Relaxed crystal structures

La2CoRuO6 (P21/c), relaxed in r2SCAN+U:
{"group": "P2_1/c", "cell": {"a": 5.56, "b": 5.767, "c": 9.602, "beta": 125.57}, "sites": [["La", "4e", 0.2331, 0.0536, 0.7495], ["Co", "2a", 0, 0, 0], ["Ru", "2d", 0.5, 0, 0.5], ["O", "4e", 0.1623, 0.2027, 0.4562], ["O", "4e", 0.2545, 0.7081, 0.4537], ["O", "4e", 0.3458, 0.0198, 0.259]]}

Ca2CoFeO6 (P21/c), relaxed in r2SCAN+U:
{"group": "P2_1/c", "cell": {"a": 5.25, "b": 5.353, "c": 9.179, "beta": 124.63}, "sites": [["Ca", "4e", 0.2408, 0.0444, 0.7493], ["Co", "2a", 0, 0, 0], ["Fe", "2d", 0.5, 0, 0.5], ["O", "4e", 0.1807, 0.2031, 0.4622], ["O", "4e", 0.2498, 0.7071, 0.4651], ["O", "4e", 0.3276, 0.0108, 0.258]]}

Ac2CoMnO6 (C2/m), relaxed in r2SCAN+U:
{"group": "C2/m", "cell": {"a": 9.659, "b": 5.566, "c": 5.611, "beta": 125.33}, "sites": [["Co", "2a", 0, 0, 0], ["Mn", "2d", 0, 0.5, 0.5], ["Ac", "4i", 0.2506, 0, 0.7521], ["O", "4i", 0.2584, 0, 0.2958], ["O", "8j", 0.0191, 0.258, 0.7599]]}
